Relaxed structures from a DFT study of Cd on Al's site at the inversion domain boundary of the type IDB* on (10-10) in AlN (P63mc)

They can include metastable forms and reference structures, such as a clean host or a free molecule. Learned potentials proposed many of the starting structures, and made any amorphous part.

A guest at one site (Al167CdN168, charge -1), relaxed in r2SCAN:
336
Lattice="9.3213 0 0 0 9.9579 0 0 0 37.7299" pbc="T T T"
N 0 3.047 0.839
N 3.106 3.047 0.839
N 6.214 3.047 0.82
N 0 8.026 0.848
N 3.107 8.026 0.848
N 6.214 8.026 0.842
Al 3.108 4.947 0.857
Al 6.214 4.946 0.851
Al 9.32 4.947 0.857
Al 0.001 9.926 0.863
Al 3.106 9.926 0.863
Al 6.214 9.923 0.858
N 1.553 0.561 1.748
N 4.661 0.555 1.743
N 7.767 0.555 1.743
Al 4.668 2.455 1.733
Al 7.759 2.456 1.733
N 1.553 5.538 1.736
N 4.664 5.54 1.735
N 7.764 5.54 1.735
Al 1.553 2.461 1.752
Al 1.553 7.438 1.757
Al 4.663 7.438 1.754
Al 7.765 7.438 1.754
N 1.553 3.048 3.533
N 4.68 3.046 3.494
N 7.747 3.047 3.494
Al 4.662 4.943 3.543
Al 7.766 4.943 3.542
Al 1.553 4.951 3.546
N 1.553 8.041 3.537
N 4.668 8.035 3.534
N 7.759 8.035 3.534
Al 1.553 9.939 3.564
Al 4.661 9.935 3.558
Al 7.767 9.935 3.558
N 6.214 0.565 4.446
Al 3.134 2.464 4.418
Al 6.214 2.468 4.442
Al 9.293 2.464 4.418
N 6.214 5.533 4.441
N 3.109 5.56 4.404
N 9.318 5.56 4.404
Al 3.111 7.441 4.429
Al 6.214 7.435 4.445
Al 9.316 7.441 4.429
N -0.001 0.558 4.455
N 3.107 0.558 4.455
N 3.325 3.151 6.099
N 9.102 3.151 6.099
N 6.214 3.045 6.242
Al 3.134 4.982 6.221
Al 9.293 4.982 6.221
N 3.136 8 6.218
N 6.214 8.043 6.234
N 9.292 8 6.218
Al 6.214 4.929 6.253
Al 0.001 9.892 6.272
Al 3.105 9.892 6.272
Al 6.214 9.93 6.255
N 4.659 0.539 7.127
N 7.768 0.539 7.127
Al 4.676 2.467 7.106
Al 7.752 2.467 7.106
Cd 1.553 2.566 7.118
N 1.553 5.547 7.091
N 4.679 5.546 7.121
N 7.749 5.547 7.121
Al 4.672 7.445 7.114
Al 7.755 7.445 7.114
Al 1.553 7.517 7.121
N 1.553 0.246 7.213
Al 1.553 0.6 9.038
Al 4.653 0.634 9.006
Al 7.775 0.634 9.006
N 4.659 2.553 9.008
N 7.769 2.553 9.008
Al 1.553 5.606 8.977
Al 4.661 5.613 8.994
Al 7.766 5.613 8.994
N 1.553 7.516 9.018
N 4.664 7.535 9.004
N 7.764 7.535 9.004
N 1.553 2.459 9.272
N 3.128 0.025 9.908
N 9.3 0.025 9.908
N 6.214 0.053 9.882
Al 3.118 3.123 9.914
Al 6.214 3.134 9.864
Al 9.31 3.123 9.914
N 3.109 5.022 9.875
N 6.214 5.026 9.879
N 9.318 5.022 9.875
Al 3.11 8.106 9.869
Al 6.214 8.122 9.862
Al 9.318 8.106 9.869
Al 3.112 0.648 11.678
Al 6.214 0.646 11.671
Al 9.315 0.648 11.678
N 3.132 2.543 11.728
N 6.214 2.545 11.682
N 9.296 2.543 11.728
Al 0 5.619 11.665
Al 3.106 5.619 11.665
Al 6.214 5.627 11.665
N 3.108 7.514 11.681
N 6.214 7.524 11.673
N 9.32 7.514 11.681
N 1.553 0.054 12.576
N 4.666 0.051 12.582
N 7.762 0.051 12.582
Al 1.553 3.125 12.568
Al 4.673 3.136 12.583
Al 7.755 3.136 12.583
N 1.553 5.028 12.57
N 4.664 5.037 12.574
N 7.763 5.037 12.574
Al 1.553 8.11 12.558
Al 4.661 8.111 12.56
Al 7.767 8.111 12.56
Al 1.553 0.647 14.358
Al 4.663 0.646 14.361
Al 7.765 0.646 14.361
N 1.553 2.545 14.379
N 4.667 2.546 14.385
N 7.76 2.546 14.385
Al 1.553 5.624 14.352
Al 4.661 5.627 14.356
Al 7.767 5.627 14.356
N 1.553 7.524 14.366
N 4.661 7.525 14.368
N 7.766 7.525 14.368
N -0.001 0.057 15.265
N 3.107 0.057 15.265
N 6.214 0.056 15.27
Al 3.108 3.136 15.256
Al 6.214 3.139 15.268
Al 9.32 3.136 15.256
N 0 5.037 15.261
N 3.107 5.037 15.261
N 6.214 5.038 15.265
Al 0 8.116 15.251
Al 3.107 8.116 15.251
Al 6.214 8.116 15.253
Al 0 0.649 17.047
Al 3.107 0.649 17.047
Al 0 5.628 17.044
Al 3.107 5.628 17.044
Al 6.214 5.63 17.048
Al 6.214 0.649 17.05
N -0.001 2.549 17.06
N 3.107 2.549 17.06
N 6.214 2.549 17.067
N 0 7.528 17.055
N 3.107 7.528 17.055
N 6.214 7.528 17.057
Al 1.553 3.14 17.944
Al 4.659 3.14 17.946
Al 7.769 3.14 17.946
N 1.553 5.039 17.95
Al 1.553 8.118 17.941
Al 4.66 8.119 17.942
Al 7.768 8.119 17.942
N 1.553 0.06 17.951
N 4.66 0.06 17.952
N 7.768 0.06 17.952
N 4.66 5.04 17.951
N 7.768 5.04 17.951
Al 1.553 0.651 19.736
Al 4.66 0.651 19.737
Al 7.768 0.651 19.737
N 1.553 2.551 19.744
N 4.66 2.551 19.746
N 7.768 2.551 19.746
Al 1.553 5.63 19.735
Al 4.66 5.63 19.736
Al 7.768 5.631 19.736
N 1.553 7.53 19.742
N 4.66 7.53 19.742
N 7.768 7.53 19.742
N 0 0.062 20.637
N 3.107 0.062 20.637
N 6.214 0.062 20.637
Al 0 3.142 20.632
Al 3.106 3.142 20.632
Al 6.214 3.142 20.632
N 0 5.041 20.637
N 3.107 5.041 20.637
N 6.214 5.041 20.636
Al 0 8.121 20.63
Al 3.107 8.121 20.63
Al 6.214 8.121 20.63
Al 0 0.651 22.426
Al 3.107 0.651 22.426
Al 6.214 0.651 22.426
N 0 2.552 22.429
N 3.107 2.552 22.429
N 6.214 2.552 22.429
Al 0 5.63 22.426
Al 3.107 5.63 22.426
Al 6.214 5.63 22.426
N 0 7.531 22.428
N 3.107 7.531 22.428
N 6.214 7.531 22.428
N 1.553 0.062 23.323
N 4.66 0.062 23.323
N 7.768 0.062 23.323
Al 1.553 3.145 23.315
Al 4.66 3.145 23.315
Al 7.768 3.145 23.315
N 1.553 5.042 23.322
N 4.66 5.042 23.322
N 7.768 5.042 23.322
Al 1.553 8.124 23.314
Al 4.661 8.124 23.314
Al 7.768 8.124 23.314
Al 1.553 0.655 25.12
Al 4.661 0.655 25.12
Al 7.768 0.655 25.12
N 1.553 2.544 25.111
N 4.661 2.544 25.111
N 7.768 2.544 25.111
Al 1.553 5.634 25.12
Al 4.661 5.634 25.12
Al 7.768 5.634 25.12
N 1.553 7.523 25.111
N 4.661 7.523 25.111
N 7.768 7.523 25.111
N 0 0.071 25.983
N 3.107 0.071 25.983
N 6.214 0.071 25.983
Al 0 3.13 25.977
Al 3.107 3.13 25.977
Al 6.214 3.13 25.977
N 0 5.05 25.982
N 3.107 5.05 25.982
N 6.214 5.05 25.982
Al 0 8.109 25.977
Al 3.107 8.109 25.977
Al 6.214 8.109 25.977
N 0 3.03 27.855
N 3.107 3.03 27.854
N 6.214 3.03 27.855
Al 0 4.95 27.862
Al 3.107 4.95 27.862
Al 6.214 4.95 27.862
N 0 8.009 27.855
N 3.107 8.009 27.855
N 6.214 8.009 27.855
Al 0 9.929 27.862
Al 3.107 9.929 27.862
Al 6.214 9.929 27.862
N 1.553 0.557 28.726
N 4.661 0.557 28.727
N 7.768 0.557 28.727
Al 1.553 2.447 28.719
Al 4.661 2.447 28.719
Al 7.768 2.447 28.719
N 1.553 5.536 28.726
N 4.661 5.536 28.726
N 7.768 5.536 28.726
Al 1.553 7.426 28.72
Al 4.661 7.426 28.72
Al 7.768 7.426 28.72
N 1.553 3.039 30.513
N 4.66 3.039 30.514
N 7.768 3.039 30.514
Al 1.553 4.936 30.524
Al 4.66 4.936 30.525
Al 7.768 4.936 30.525
N 1.553 8.018 30.515
N 4.661 8.018 30.515
N 7.768 8.018 30.515
Al 1.553 9.915 30.525
Al 4.661 9.915 30.525
Al 7.768 9.915 30.525
N 0 0.55 31.409
N 3.107 0.55 31.409
N 6.214 0.55 31.409
Al 0 2.451 31.412
Al 3.107 2.451 31.412
Al 6.214 2.451 31.412
N 0 5.53 31.408
N 3.107 5.53 31.408
N 6.214 5.529 31.408
Al 0 7.43 31.414
Al 3.107 7.43 31.414
Al 6.214 7.43 31.414
N 0.001 3.041 33.198
N 3.106 3.041 33.198
N 6.214 3.04 33.199
Al 0 4.94 33.208
Al 3.107 4.94 33.208
Al 6.214 4.94 33.208
N 0 8.02 33.201
N 3.107 8.02 33.201
N 6.214 8.02 33.201
Al 0 9.919 33.209
Al 3.107 9.919 33.209
Al 6.214 9.919 33.21
N 1.553 0.552 34.096
N 4.66 0.552 34.095
N 7.768 0.552 34.095
Al 1.553 2.452 34.102
Al 4.659 2.451 34.1
Al 7.769 2.451 34.1
N 1.553 5.531 34.095
N 4.66 5.531 34.093
N 7.768 5.531 34.093
Al 1.553 7.431 34.105
Al 4.66 7.431 34.104
Al 7.768 7.431 34.104
N 1.553 3.043 35.884
N 4.658 3.043 35.881
N 7.77 3.043 35.881
Al 1.553 4.943 35.898
Al 4.66 4.943 35.895
Al 7.768 4.943 35.895
N 1.553 8.022 35.889
N 4.659 8.022 35.887
N 7.769 8.022 35.887
Al 1.553 9.921 35.9
Al 4.659 9.921 35.898
Al 7.768 9.921 35.898
N 0 0.554 36.785
N 3.106 0.554 36.785
N 6.214 0.553 36.781
Al 0.001 2.454 36.79
Al 3.106 2.454 36.79
Al 6.214 2.453 36.779
N -0.001 5.534 36.781
N 3.107 5.534 36.781
N 6.214 5.535 36.776
Al 0 7.433 36.796
Al 3.107 7.433 36.796
Al 6.214 7.433 36.792

A guest at one site (Al167CdN168, charge -1), relaxed in r2SCAN:
336
Lattice="9.3213 0 0 0 9.9579 0 0 0 37.7299" pbc="T T T"
N 0 3.031 0.85
N 3.11 3.035 0.841
N 6.21 3.035 0.841
N 0 8.013 0.844
N 3.112 8.008 0.841
N 6.208 8.008 0.841
Al 3.118 9.908 0.838
Al 6.203 9.908 0.838
Al 0 4.931 0.862
Al 3.109 4.932 0.857
Al 6.212 4.932 0.857
Al 0 9.916 0.852
N 1.577 0.54 1.697
N 4.66 0.543 1.737
N 7.744 0.54 1.697
N 1.557 5.526 1.737
N 4.66 5.521 1.748
N 7.764 5.526 1.737
Al 1.555 7.425 1.749
Al 7.766 7.425 1.749
Al 1.559 2.436 1.753
Al 4.66 2.443 1.753
Al 7.762 2.436 1.753
Al 4.66 7.42 1.756
N 1.577 3.048 3.528
N 4.66 3.032 3.538
N 7.744 3.048 3.528
Al 1.565 4.929 3.542
Al 7.756 4.929 3.542
N 1.552 8.008 3.533
N 4.66 8.014 3.54
N 7.768 8.008 3.533
Al 1.557 9.919 3.51
Al 4.66 9.915 3.548
Al 7.764 9.919 3.51
Al 4.66 4.933 3.556
N 0 0.635 4.181
N 3.106 0.537 4.436
N 6.215 0.537 4.436
Al 3.106 2.437 4.444
Al 6.214 2.437 4.444
Al 0 2.466 4.415
N 0 5.476 4.412
N 3.109 5.53 4.446
N 6.211 5.53 4.446
Al 0 7.372 4.424
Al 3.103 7.426 4.442
Al 6.218 7.426 4.442
N 0 3.038 6.238
N 3.126 3.053 6.227
N 6.195 3.053 6.227
N 0 7.716 6.23
N 3.102 8.009 6.238
N 6.218 8.009 6.238
Cd 0 9.887 6.243
Al 0 4.948 6.253
Al 3.121 4.925 6.252
Al 6.2 4.925 6.252
Al 3.119 9.909 6.259
Al 6.201 9.909 6.259
N 4.66 0.519 7.118
Al 4.66 2.434 7.103
Al 1.574 2.48 7.132
Al 7.746 2.48 7.132
N 4.66 5.528 7.128
Al 1.564 7.375 7.112
Al 4.66 7.445 7.11
Al 7.756 7.375 7.112
N 1.757 0.625 7.236
N 7.564 0.626 7.236
N 1.579 5.454 7.15
N 7.742 5.454 7.15
Al 4.66 0.629 8.996
Al 1.579 0.68 9.04
Al 7.741 0.68 9.04
N 1.549 2.61 9.041
N 4.66 2.555 8.999
N 7.772 2.61 9.041
Al 1.559 5.597 9.017
Al 4.66 5.631 9.004
Al 7.761 5.597 9.017
N 1.558 7.524 9.001
N 7.762 7.524 9.001
N 4.66 7.552 9.001
Al 0 8.131 9.842
N 0 0.07 9.886
N 3.12 0.06 9.919
N 6.201 0.06 9.919
Al 0 3.168 9.888
Al 3.116 3.153 9.871
Al 6.204 3.153 9.871
N 3.121 5.042 9.897
N 6.199 5.042 9.897
N 0 5.052 9.902
Al 3.103 8.131 9.861
Al 6.218 8.131 9.861
Al 0 0.661 11.673
Al 3.115 0.663 11.687
Al 6.206 0.663 11.687
N 0 2.56 11.694
N 3.112 2.562 11.688
N 6.209 2.562 11.688
Al 3.11 5.644 11.676
Al 6.211 5.644 11.676
Al 0 5.653 11.676
N 0 7.548 11.671
N 3.108 7.539 11.678
N 6.213 7.539 11.678
N 1.554 0.073 12.58
N 4.66 0.07 12.595
N 7.767 0.073 12.58
Al 1.555 3.15 12.565
Al 4.66 3.152 12.571
Al 7.766 3.15 12.565
N 1.554 5.053 12.576
N 4.66 5.052 12.583
N 7.767 5.053 12.576
Al 1.553 8.132 12.557
Al 4.66 8.129 12.562
Al 7.767 8.132 12.557
Al 1.553 0.663 14.361
Al 4.66 0.663 14.37
Al 7.768 0.663 14.361
N 1.554 2.563 14.372
N 4.66 2.563 14.376
N 7.766 2.563 14.372
Al 1.554 5.643 14.358
Al 4.66 5.643 14.362
Al 7.767 5.643 14.358
N 1.553 7.542 14.366
N 4.66 7.541 14.37
N 7.768 7.542 14.366
N 0 0.073 15.266
N 3.105 0.072 15.269
N 6.216 0.072 15.269
Al 0 3.152 15.254
Al 3.106 3.153 15.257
Al 6.214 3.153 15.257
N 0 5.052 15.263
N 3.106 5.052 15.266
N 6.215 5.052 15.266
Al 0 8.131 15.251
Al 3.106 8.131 15.253
Al 6.214 8.131 15.253
Al 0 0.662 17.048
Al 0 5.641 17.047
Al 3.106 5.642 17.048
Al 6.214 5.642 17.048
Al 3.106 0.662 17.05
Al 6.215 0.662 17.05
N 0 2.562 17.057
N 3.106 2.562 17.059
N 6.214 2.562 17.059
N 0 7.541 17.054
N 3.106 7.541 17.056
N 6.214 7.541 17.056
Al 1.553 3.152 17.944
Al 4.66 3.151 17.944
Al 7.768 3.152 17.944
Al 1.553 8.13 17.942
Al 4.66 8.13 17.942
Al 7.768 8.13 17.942
N 1.552 0.072 17.952
N 4.66 0.072 17.952
N 7.768 0.072 17.952
N 1.553 5.051 17.95
N 4.66 5.051 17.951
N 7.768 5.051 17.95
Al 1.553 0.66 19.738
Al 4.66 0.66 19.737
Al 7.768 0.66 19.738
N 1.553 2.56 19.743
N 4.66 2.56 19.743
N 7.768 2.56 19.743
Al 1.553 5.639 19.737
Al 4.66 5.639 19.737
Al 7.768 5.639 19.737
N 1.553 7.539 19.742
N 4.66 7.539 19.742
N 7.767 7.539 19.742
N 0 0.07 20.637
N 3.107 0.07 20.636
N 6.214 0.07 20.636
Al 0 3.149 20.632
Al 3.107 3.149 20.631
Al 6.214 3.149 20.631
N 0 5.049 20.636
N 3.107 5.049 20.636
N 6.214 5.049 20.636
Al 0 8.128 20.631
Al 3.107 8.128 20.631
Al 6.214 8.128 20.631
Al 0 0.656 22.427
Al 3.107 0.656 22.427
Al 6.214 0.656 22.427
N 0 2.557 22.428
N 3.107 2.557 22.428
N 6.214 2.557 22.428
Al 0 5.635 22.427
Al 3.107 5.635 22.426
Al 6.214 5.635 22.426
N 0 7.536 22.427
N 3.107 7.536 22.427
N 6.214 7.536 22.427
N 1.553 0.066 23.322
N 4.66 0.066 23.322
N 7.767 0.066 23.322
Al 1.553 3.148 23.315
Al 4.66 3.148 23.315
Al 7.767 3.148 23.315
N 1.553 5.045 23.322
N 4.66 5.045 23.322
N 7.767 5.045 23.322
Al 1.553 8.127 23.314
Al 4.66 8.127 23.314
Al 7.767 8.127 23.314
Al 1.553 0.656 25.12
Al 4.66 0.656 25.12
Al 7.767 0.656 25.12
N 1.553 2.545 25.11
N 4.66 2.545 25.11
N 7.767 2.545 25.11
Al 1.553 5.635 25.12
Al 4.66 5.635 25.12
Al 7.767 5.635 25.12
N 1.553 7.524 25.109
N 4.66 7.524 25.109
N 7.767 7.524 25.109
N 0 0.071 25.981
N 3.107 0.071 25.982
N 6.214 0.071 25.982
Al 0 3.13 25.977
Al 3.107 3.13 25.977
Al 6.214 3.13 25.977
N 0 5.05 25.982
N 3.107 5.05 25.982
N 6.214 5.05 25.982
Al 0 8.109 25.976
Al 3.107 8.109 25.976
Al 6.214 8.109 25.976
N 0 3.028 27.853
N 3.107 3.028 27.853
N 6.214 3.028 27.853
Al 0 4.948 27.863
Al 3.107 4.948 27.863
Al 6.214 4.948 27.863
N 0 8.006 27.853
N 3.107 8.006 27.853
N 6.214 8.006 27.853
Al 0 9.927 27.862
Al 3.107 9.927 27.862
Al 6.214 9.927 27.862
N 1.553 0.554 28.725
N 4.66 0.554 28.725
N 7.768 0.554 28.725
Al 1.553 2.443 28.719
Al 4.66 2.443 28.719
Al 7.768 2.443 28.719
N 1.553 5.533 28.726
N 4.66 5.533 28.726
N 7.768 5.533 28.726
Al 1.553 7.422 28.719
Al 4.66 7.422 28.719
Al 7.768 7.422 28.719
N 1.553 3.034 30.513
N 4.66 3.034 30.514
N 7.768 3.034 30.513
Al 1.553 4.931 30.525
Al 4.66 4.931 30.525
Al 7.768 4.931 30.525
N 1.553 8.013 30.513
N 4.66 8.013 30.513
N 7.768 8.013 30.513
Al 1.553 9.91 30.523
Al 4.66 9.91 30.524
Al 7.768 9.91 30.523
N 0 0.544 31.407
N 3.106 0.544 31.405
N 6.214 0.544 31.405
Al 0 2.445 31.413
Al 3.106 2.445 31.412
Al 6.214 2.445 31.412
N 0 5.523 31.409
N 3.107 5.523 31.408
N 6.214 5.523 31.408
Al 0 7.424 31.413
Al 3.106 7.423 31.412
Al 6.214 7.423 31.412
N 0 3.032 33.2
N 3.106 3.032 33.199
N 6.215 3.032 33.199
Al 0 4.931 33.21
Al 3.106 4.931 33.209
Al 6.215 4.931 33.209
N 0 8.011 33.2
N 3.106 8.011 33.198
N 6.215 8.011 33.198
Al 0 9.91 33.207
Al 3.106 9.91 33.205
Al 6.215 9.91 33.205
N 1.553 0.542 34.091
N 4.66 0.543 34.084
N 7.767 0.542 34.091
Al 1.553 2.442 34.104
Al 4.66 2.442 34.101
Al 7.768 2.442 34.104
N 1.553 5.521 34.095
N 4.66 5.521 34.092
N 7.767 5.521 34.095
Al 1.553 7.421 34.104
Al 4.66 7.42 34.1
Al 7.768 7.421 34.104
N 1.553 3.032 35.887
N 4.66 3.033 35.882
N 7.768 3.032 35.887
Al 1.553 4.931 35.899
Al 4.66 4.93 35.895
Al 7.768 4.931 35.899
N 1.554 8.01 35.887
N 4.66 8.009 35.882
N 7.767 8.01 35.887
Al 1.554 9.911 35.894
Al 4.66 9.909 35.883
Al 7.767 9.911 35.894
N 0 0.543 36.773
N 3.113 0.542 36.766
N 6.208 0.542 36.766
Al 0 2.441 36.796
Al 3.109 2.442 36.791
Al 6.212 2.442 36.791
N 0 5.521 36.784
N 3.108 5.521 36.781
N 6.212 5.521 36.781
Al 0 7.421 36.794
Al 3.108 7.419 36.791
Al 6.212 7.419 36.791

A guest at one site (Al167CdN168, charge -1), relaxed in r2SCAN:
336
Lattice="9.3213 0 0 0 9.9579 0 0 0 37.7299" pbc="T T T"
N -0.001 3.043 0.844
N 3.124 3.044 0.808
N 6.195 3.044 0.808
N -0.001 8.035 0.849
N 3.113 8.03 0.845
N 6.206 8.03 0.845
Al -0.001 4.944 0.861
Al 3.106 4.939 0.858
Al 6.213 4.939 0.858
Al -0.001 9.934 0.869
Al 3.109 9.93 0.86
Al 6.211 9.93 0.86
Al 1.578 2.466 1.738
Al 7.742 2.466 1.738
N 1.553 5.552 1.725
N 7.767 5.552 1.725
Al 1.557 7.434 1.744
Al 7.762 7.434 1.744
N 1.557 0.554 1.753
N 4.66 0.562 1.752
N 7.762 0.554 1.753
Al 4.66 2.468 1.756
N 4.66 5.533 1.755
Al 4.66 7.435 1.76
N 1.751 3.14 3.426
N 7.569 3.14 3.426
Al 1.572 4.975 3.543
Al 7.748 4.975 3.543
N 1.58 7.982 3.534
N 4.66 8.037 3.547
N 7.739 7.982 3.534
N 4.66 3.04 3.553
Al 4.66 4.935 3.562
Al 1.562 9.88 3.552
Al 4.66 9.937 3.557
Al 7.757 9.88 3.552
Al 3.116 2.461 4.434
Al 6.204 2.461 4.434
Al -0.001 7.464 4.45
N 9.32 0.257 4.461
N 3.103 0.553 4.453
N 6.217 0.553 4.453
Cd -0.001 2.437 4.474
N -0.001 5.542 4.458
N 3.124 5.552 4.466
N 6.196 5.552 4.466
Al 3.119 7.431 4.45
Al 6.201 7.431 4.45
N 3.103 3.047 6.256
N 6.216 3.047 6.256
Al 3.106 4.94 6.252
Al 6.213 4.94 6.252
Al 9.32 4.972 6.287
N 3.111 8.041 6.252
N 6.209 8.041 6.252
N 9.32 7.988 6.288
Al 3.102 9.93 6.254
Al 6.218 9.93 6.254
Al 9.32 9.874 6.274
N 9.32 3.151 6.534
N 1.551 0.538 7.141
N 4.66 0.548 7.129
N 7.768 0.538 7.141
Al 4.66 2.468 7.116
N 1.578 5.548 7.136
N 4.66 5.521 7.13
N 7.742 5.548 7.136
Al 1.566 7.444 7.127
Al 4.66 7.442 7.114
Al 7.754 7.444 7.127
Al 1.558 2.471 7.162
Al 7.761 2.471 7.162
Al 1.557 0.627 9.014
Al 4.66 0.638 9.002
Al 7.763 0.627 9.014
N 4.66 2.557 9.013
Al 1.557 5.617 9.002
Al 4.66 5.613 9
Al 7.762 5.617 9.002
N 1.556 7.54 9.021
N 4.66 7.533 9.007
N 7.763 7.54 9.021
N 1.573 2.534 9.055
N 7.746 2.534 9.055
N 3.114 0.045 9.889
N 6.206 0.045 9.889
N 9.32 0.046 9.89
Al 3.114 3.138 9.88
Al 6.206 3.138 9.88
Al 9.32 3.133 9.856
N 3.109 5.029 9.888
N 6.21 5.029 9.888
N 9.32 5.027 9.876
Al 3.111 8.117 9.868
Al 6.209 8.117 9.868
Al 9.32 8.117 9.867
Al 3.109 0.651 11.672
Al 6.211 0.651 11.672
Al 9.32 0.654 11.669
N 3.112 2.547 11.69
N 6.207 2.547 11.69
N 9.32 2.55 11.68
Al 3.107 5.63 11.671
Al 6.212 5.63 11.671
Al 9.32 5.626 11.664
N 3.108 7.526 11.679
N 6.211 7.526 11.679
N 9.32 7.523 11.678
N 1.553 0.059 12.571
N 4.66 0.057 12.576
N 7.767 0.059 12.571
Al 1.552 3.136 12.56
Al 4.66 3.138 12.572
Al 7.767 3.136 12.56
N 1.553 5.037 12.57
N 4.66 5.039 12.575
N 7.767 5.037 12.57
Al 1.552 8.115 12.558
Al 4.66 8.116 12.563
Al 7.767 8.115 12.558
Al 1.553 0.651 14.354
Al 4.66 0.651 14.358
Al 7.767 0.651 14.354
N 4.66 2.55 14.373
N 1.553 2.55 14.366
N 7.767 2.55 14.366
Al 1.552 5.629 14.353
Al 4.66 5.63 14.357
Al 7.767 5.629 14.353
N 1.553 7.529 14.364
N 4.66 7.529 14.367
N 7.767 7.529 14.364
Al 9.32 8.119 15.249
N 3.105 0.061 15.26
N 6.214 0.061 15.26
N 9.32 0.061 15.258
Al 3.105 3.141 15.253
Al 6.214 3.141 15.253
Al 9.32 3.14 15.25
N 3.105 5.04 15.259
N 6.214 5.04 15.259
N 9.32 5.04 15.258
Al 3.106 8.119 15.251
Al 6.214 8.119 15.251
Al 3.106 0.652 17.044
Al 6.214 0.652 17.044
Al 9.32 0.652 17.043
Al 3.106 5.631 17.044
Al 6.214 5.631 17.044
Al 9.32 5.631 17.043
N 3.106 2.552 17.053
N 6.214 2.552 17.053
N 9.32 2.552 17.051
N -0.001 7.531 17.05
N 3.106 7.531 17.051
N 6.214 7.531 17.051
N 1.552 0.062 17.945
N 4.66 0.062 17.945
N 7.767 0.062 17.945
Al 1.552 3.142 17.94
Al 4.66 3.142 17.94
Al 7.767 3.142 17.94
N 1.552 5.041 17.945
N 4.66 5.042 17.945
N 7.767 5.041 17.945
Al 1.552 8.121 17.939
Al 4.66 8.121 17.939
Al 7.767 8.121 17.939
Al 1.552 0.652 19.733
Al 4.66 0.652 19.733
Al 7.767 0.652 19.733
N 1.552 2.552 19.737
N 4.66 2.552 19.737
N 7.767 2.552 19.737
Al 1.553 5.631 19.733
Al 4.66 5.631 19.733
Al 7.767 5.631 19.733
N 1.553 7.531 19.737
N 4.66 7.531 19.737
N 7.767 7.531 19.737
N -0.001 0.063 20.631
N 3.106 0.063 20.631
N 6.213 0.063 20.631
Al -0.001 3.142 20.628
Al 3.106 3.142 20.628
Al 6.213 3.142 20.628
N -0.001 5.042 20.631
N 3.106 5.042 20.631
N 6.213 5.042 20.631
Al -0.001 8.121 20.628
Al 3.106 8.121 20.628
Al 6.213 8.121 20.628
Al -0.001 0.651 22.423
Al 3.106 0.651 22.423
Al 6.213 0.651 22.423
N -0.001 2.551 22.423
N 3.106 2.551 22.423
N 6.213 2.551 22.423
Al -0.001 5.63 22.423
Al 3.106 5.63 22.423
Al 6.213 5.63 22.423
N -0.001 7.53 22.423
N 3.106 7.53 22.423
N 6.213 7.53 22.423
N 1.553 0.062 23.317
N 4.66 0.062 23.317
N 7.767 0.062 23.317
Al 1.553 3.144 23.312
Al 4.66 3.144 23.312
Al 7.767 3.144 23.312
N 1.553 5.041 23.317
N 4.66 5.041 23.317
N 7.767 5.041 23.317
Al 1.553 8.123 23.312
Al 4.66 8.123 23.312
Al 7.767 8.123 23.312
Al 1.553 0.653 25.118
Al 4.66 0.653 25.118
Al 7.767 0.653 25.118
N 1.553 2.542 25.105
N 4.66 2.542 25.105
N 7.767 2.542 25.105
Al 1.553 5.632 25.118
Al 4.66 5.632 25.118
Al 7.767 5.632 25.118
N 1.553 7.521 25.106
N 4.66 7.521 25.106
N 7.767 7.521 25.106
N -0.001 0.069 25.978
N 3.106 0.069 25.978
N 6.213 0.069 25.978
Al -0.001 3.128 25.974
Al 3.106 3.128 25.974
Al 6.213 3.128 25.974
N -0.001 5.048 25.977
N 3.106 5.048 25.977
N 6.213 5.048 25.977
Al -0.001 8.106 25.975
Al 3.106 8.106 25.975
Al 6.213 8.106 25.975
N -0.001 3.027 27.849
N 3.106 3.027 27.849
N 6.213 3.027 27.849
Al -0.001 4.948 27.86
Al 3.106 4.948 27.86
Al 6.213 4.948 27.86
N -0.001 8.006 27.85
N 3.106 8.006 27.85
N 6.213 8.006 27.85
Al -0.001 9.926 27.86
Al 3.106 9.926 27.861
Al 6.213 9.926 27.861
N 1.553 0.555 28.722
N 4.66 0.555 28.722
N 7.767 0.555 28.722
Al 1.552 2.444 28.717
Al 4.66 2.444 28.717
Al 7.767 2.444 28.717
N 1.553 5.534 28.722
N 4.66 5.534 28.722
N 7.767 5.534 28.722
Al 1.553 7.423 28.718
Al 4.66 7.423 28.718
Al 7.767 7.423 28.718
N 1.552 3.038 30.508
N 4.66 3.037 30.509
N 7.768 3.038 30.508
Al 1.552 4.935 30.524
Al 4.66 4.934 30.524
Al 7.767 4.935 30.524
N 1.552 8.016 30.511
N 4.66 8.016 30.511
N 7.767 8.016 30.511
Al 1.552 9.913 30.524
Al 4.66 9.913 30.524
Al 7.767 9.913 30.524
N -0.001 0.549 31.406
N 3.106 0.549 31.405
N 6.214 0.549 31.405
Al -0.001 2.45 31.411
Al 3.105 2.449 31.409
Al 6.214 2.449 31.409
N -0.001 5.528 31.406
N 3.106 5.528 31.404
N 6.214 5.528 31.404
Al -0.001 7.429 31.414
Al 3.106 7.429 31.413
Al 6.214 7.429 31.413
N -0.001 3.04 33.194
N 3.104 3.04 33.191
N 6.216 3.04 33.191
Al -0.001 4.939 33.21
Al 3.106 4.939 33.208
Al 6.214 4.939 33.208
N -0.001 8.019 33.199
N 3.105 8.019 33.198
N 6.214 8.019 33.198
Al -0.001 9.918 33.21
Al 3.105 9.917 33.208
Al 6.214 9.917 33.208
N 1.552 0.551 34.094
N 4.66 0.55 34.089
N 7.767 0.551 34.094
Al 1.552 2.451 34.101
Al 4.66 2.45 34.091
Al 7.768 2.451 34.101
N 1.553 5.531 34.093
N 4.66 5.531 34.089
N 7.767 5.531 34.093
Al 1.553 7.43 34.106
Al 4.66 7.43 34.102
Al 7.767 7.43 34.106
N 1.552 3.043 35.88
N 4.66 3.044 35.862
N 7.768 3.043 35.88
Al 1.554 4.943 35.899
Al 4.66 4.942 35.894
Al 7.766 4.943 35.899
N 1.552 8.022 35.888
N 4.66 8.022 35.883
N 7.767 8.022 35.888
Al 1.552 9.922 35.901
Al 4.66 9.919 35.895
Al 7.768 9.922 35.901
N -0.001 0.556 36.785
N 3.108 0.553 36.779
N 6.212 0.553 36.779
Al -0.001 2.457 36.794
Al 3.113 2.453 36.776
Al 6.206 2.453 36.776
N -0.001 5.534 36.78
N 3.109 5.536 36.78
N 6.211 5.536 36.78
Al -0.001 7.434 36.799
Al 3.109 7.434 36.795
Al 6.211 7.434 36.795
